Relaxed crystal structures

Mo13Sb2 (I4/mmm), relaxed in r2SCAN:
{"group": "I4/mmm", "cell": {"a": 3.171, "c": 51.146}, "sites": [["Mo", "2a", 0, 0, 0], ["Mo", "4e", 0, 0, 0.4693], ["Mo", "4e", 0, 0, 0.0611], ["Mo", "4e", 0, 0, 0.4076], ["Mo", "4e", 0, 0, 0.1223], ["Mo", "4e", 0, 0, 0.3462], ["Mo", "4e", 0, 0, 0.182], ["Sb", "4e", 0, 0, 0.282]]}

Mo13Sn2 (I4/mmm), relaxed in r2SCAN:
{"group": "I4/mmm", "cell": {"a": 3.157, "c": 51.063}, "sites": [["Mo", "2a", 0, 0, 0], ["Mo", "4e", 0, 0, 0.4691], ["Mo", "4e", 0, 0, 0.0614], ["Mo", "4e", 0, 0, 0.4071], ["Mo", "4e", 0, 0, 0.1229], ["Mo", "4e", 0, 0, 0.3454], ["Mo", "4e", 0, 0, 0.1828], ["Sn", "4e", 0, 0, 0.2791]]}

Mo13As2 (I4/mmm), relaxed in r2SCAN:
{"group": "I4/mmm", "cell": {"a": 3.184, "c": 46.574}, "sites": [["Mo", "2a", 0, 0, 0], ["Mo", "4e", 0, 0, 0.4664], ["Mo", "4e", 0, 0, 0.0672], ["Mo", "4e", 0, 0, 0.3992], ["Mo", "4e", 0, 0, 0.1345], ["Mo", "4e", 0, 0, 0.3333], ["Mo", "4e", 0, 0, 0.203], ["As", "4e", 0, 0, 0.272]]}

Mo11Re2Ge2 (I4/mmm), relaxed in r2SCAN:
{"group": "I4/mmm", "cell": {"a": 3.161, "c": 46.138}, "sites": [["Mo", "2a", 0, 0, 0], ["Mo", "4e", 0, 0, 0.4659], ["Mo", "4e", 0, 0, 0.0681], ["Mo", "4e", 0, 0, 0.3977], ["Mo", "4e", 0, 0, 0.1361], ["Re", "4e", 0, 0, 0.3314], ["Mo", "4e", 0, 0, 0.2044], ["Ge", "4e", 0, 0, 0.2672]]}

Mo8Re4CdSb2 (I4/mmm), relaxed in r2SCAN:
{"group": "I4/mmm", "cell": {"a": 3.128, "c": 54.872}, "sites": [["Cd", "2a", 0, 0, 0], ["Sb", "4e", 0, 0, 0.4413], ["Mo", "4e", 0, 0, 0.0939], ["Re", "4e", 0, 0, 0.3793], ["Mo", "4e", 0, 0, 0.1505], ["Re", "4e", 0, 0, 0.3224], ["Mo", "4e", 0, 0, 0.2074], ["Mo", "4e", 0, 0, 0.2647]]}

Mo8Re4PdSb2 (I4/mmm), relaxed in r2SCAN:
{"group": "I4/mmm", "cell": {"a": 3.129, "c": 50.296}, "sites": [["Pd", "2a", 0, 0, 0], ["Sb", "4e", 0, 0, 0.4602], ["Mo", "4e", 0, 0, 0.0799], ["Re", "4e", 0, 0, 0.3909], ["Mo", "4e", 0, 0, 0.1415], ["Re", "4e", 0, 0, 0.329], ["Mo", "4e", 0, 0, 0.2037], ["Mo", "4e", 0, 0, 0.2661]]}

TaMo13As (P4/nmm), relaxed in r2SCAN:
{"group": "P4/nmm", "origin": 2, "cell": {"a": 3.181, "c": 47.067}, "sites": [["Mo", "2c", 0.25, 0.25, 0.0166], ["Mo", "2c", 0.25, 0.25, 0.95], ["Mo", "2c", 0.25, 0.25, 0.0831], ["Mo", "2c", 0.25, 0.25, 0.8834], ["Mo", "2c", 0.25, 0.25, 0.1497], ["Mo", "2c", 0.25, 0.25, 0.8168], ["Mo", "2c", 0.25, 0.25, 0.2162], ["Mo", "2c", 0.25, 0.25, 0.7502], ["Mo", "2c", 0.25, 0.25, 0.2827], ["Mo", "2c", 0.25, 0.25, 0.6836], ["Mo", "2c", 0.25, 0.25, 0.3494], ["Mo", "2c", 0.25, 0.25, 0.617], ["Mo", "2c", 0.25, 0.25, 0.4151], ["Ta", "2c", 0.25, 0.25, 0.5492], ["As", "2c", 0.25, 0.25, 0.4774]]}

TaMo13As (P4/nmm), relaxed in PBEsol:
{"group": "P4/nmm", "origin": 2, "cell": {"a": 3.158, "c": 46.639}, "sites": [["Mo", "2c", 0.25, 0.25, 0.0166], ["Mo", "2c", 0.25, 0.25, 0.9499], ["Mo", "2c", 0.25, 0.25, 0.0833], ["Mo", "2c", 0.25, 0.25, 0.8832], ["Mo", "2c", 0.25, 0.25, 0.15], ["Mo", "2c", 0.25, 0.25, 0.8164], ["Mo", "2c", 0.25, 0.25, 0.2168], ["Mo", "2c", 0.25, 0.25, 0.7497], ["Mo", "2c", 0.25, 0.25, 0.2834], ["Mo", "2c", 0.25, 0.25, 0.6828], ["Mo", "2c", 0.25, 0.25, 0.3503], ["Mo", "2c", 0.25, 0.25, 0.6161], ["Mo", "2c", 0.25, 0.25, 0.416], ["Ta", "2c", 0.25, 0.25, 0.5478], ["As", "2c", 0.25, 0.25, 0.4794]]}

TaW10Mo3As (P4/nmm), relaxed in r2SCAN:
{"group": "P4/nmm", "origin": 2, "cell": {"a": 3.191, "c": 47.216}, "sites": [["W", "2c", 0.25, 0.25, 0.0167], ["W", "2c", 0.25, 0.25, 0.9499], ["W", "2c", 0.25, 0.25, 0.0835], ["W", "2c", 0.25, 0.25, 0.8832], ["W", "2c", 0.25, 0.25, 0.1502], ["W", "2c", 0.25, 0.25, 0.8164], ["W", "2c", 0.25, 0.25, 0.217], ["W", "2c", 0.25, 0.25, 0.7496], ["W", "2c", 0.25, 0.25, 0.2837], ["Mo", "2c", 0.25, 0.25, 0.6829], ["W", "2c", 0.25, 0.25, 0.3501], ["Mo", "2c", 0.25, 0.25, 0.6164], ["Mo", "2c", 0.25, 0.25, 0.4157], ["Ta", "2c", 0.25, 0.25, 0.5489], ["As", "2c", 0.25, 0.25, 0.4775]]}

NbW10Mo3As (P4/nmm), relaxed in r2SCAN:
{"group": "P4/nmm", "origin": 2, "cell": {"a": 3.192, "c": 47.142}, "sites": [["W", "2c", 0.25, 0.25, 0.0167], ["W", "2c", 0.25, 0.25, 0.9499], ["W", "2c", 0.25, 0.25, 0.0836], ["W", "2c", 0.25, 0.25, 0.883], ["W", "2c", 0.25, 0.25, 0.1505], ["W", "2c", 0.25, 0.25, 0.8161], ["W", "2c", 0.25, 0.25, 0.2174], ["W", "2c", 0.25, 0.25, 0.7492], ["W", "2c", 0.25, 0.25, 0.2842], ["Mo", "2c", 0.25, 0.25, 0.6824], ["W", "2c", 0.25, 0.25, 0.3508], ["Mo", "2c", 0.25, 0.25, 0.6157], ["Mo", "2c", 0.25, 0.25, 0.4163], ["Nb", "2c", 0.25, 0.25, 0.5477], ["As", "2c", 0.25, 0.25, 0.4784]]}

TiW10Mo3S (P4/nmm), relaxed in r2SCAN:
{"group": "P4/nmm", "origin": 2, "cell": {"a": 3.175, "c": 47.534}, "sites": [["W", "2c", 0.25, 0.25, 0.0167], ["W", "2c", 0.25, 0.25, 0.9501], ["W", "2c", 0.25, 0.25, 0.0833], ["W", "2c", 0.25, 0.25, 0.8835], ["W", "2c", 0.25, 0.25, 0.1498], ["W", "2c", 0.25, 0.25, 0.8168], ["W", "2c", 0.25, 0.25, 0.2164], ["W", "2c", 0.25, 0.25, 0.7501], ["W", "2c", 0.25, 0.25, 0.2829], ["Mo", "2c", 0.25, 0.25, 0.6836], ["W", "2c", 0.25, 0.25, 0.3491], ["Mo", "2c", 0.25, 0.25, 0.6171], ["Mo", "2c", 0.25, 0.25, 0.4144], ["Ti", "2c", 0.25, 0.25, 0.551], ["S", "2c", 0.25, 0.25, 0.469]]}

TaW10Mo3As (P3m1), relaxed in r2SCAN:
{"group": "P3m1", "cell": {"a": 4.473, "c": 13.718}, "sites": [["As", "1a", 0, 0, 0], ["Mo", "1b", "1/3", "2/3", 0.061], ["Ta", "1c", "2/3", "1/3", 0.1254], ["Mo", "1a", 0, 0, 0.1991], ["W", "1b", "1/3", "2/3", 0.2601], ["W", "1c", "2/3", "1/3", 0.3302], ["W", "1a", 0, 0, 0.3951], ["W", "1b", "1/3", "2/3", 0.4624], ["W", "1c", "2/3", "1/3", 0.5291], ["W", "1a", 0, 0, 0.5961], ["W", "1b", "1/3", "2/3", 0.662], ["W", "1c", "2/3", "1/3", 0.731], ["W", "1a", 0, 0, 0.7938], ["W", "1b", "1/3", "2/3", 0.8615], ["Mo", "1c", "2/3", "1/3", 0.9239]]}

TaW10Mo3As (P4mm), relaxed in r2SCAN:
{"group": "P4mm", "cell": {"a": 3.189, "c": 47.257}, "sites": [["W", "1a", 0, 0, 0.0167], ["W", "1b", 0.5, 0.5, 0.05], ["W", "1a", 0, 0, 0.0835], ["W", "1b", 0.5, 0.5, 0.1168], ["W", "1a", 0, 0, 0.1502], ["W", "1b", 0.5, 0.5, 0.1836], ["W", "1a", 0, 0, 0.217], ["W", "1b", 0.5, 0.5, 0.2504], ["W", "1a", 0, 0, 0.2837], ["Mo", "1b", 0.5, 0.5, 0.3171], ["W", "1a", 0, 0, 0.3501], ["Mo", "1b", 0.5, 0.5, 0.3836], ["Mo", "1a", 0, 0, 0.4155], ["Ta", "1b", 0.5, 0.5, 0.4515], ["As", "1a", 0, 0, 0.4771], ["As", "1b", 0.5, 0.5, 0.5214], ["Mo", "1a", 0, 0, 0.5475], ["Mo", "1b", 0.5, 0.5, 0.5815], ["Ta", "1a", 0, 0, 0.6154], ["Mo", "1b", 0.5, 0.5, 0.6497], ["W", "1a", 0, 0, 0.6826], ["W", "1b", 0.5, 0.5, 0.7163], ["W", "1a", 0, 0, 0.7495], ["W", "1b", 0.5, 0.5, 0.783], ["W", "1a", 0, 0, 0.8163], ["W", "1b", 0.5, 0.5, 0.8498], ["W", "1a", 0, 0, 0.8832], ["W", "1b", 0.5, 0.5, 0.9165], ["W", "1a", 0, 0, 0.9499], ["W", "1b", 0.5, 0.5, 0.9833]]}
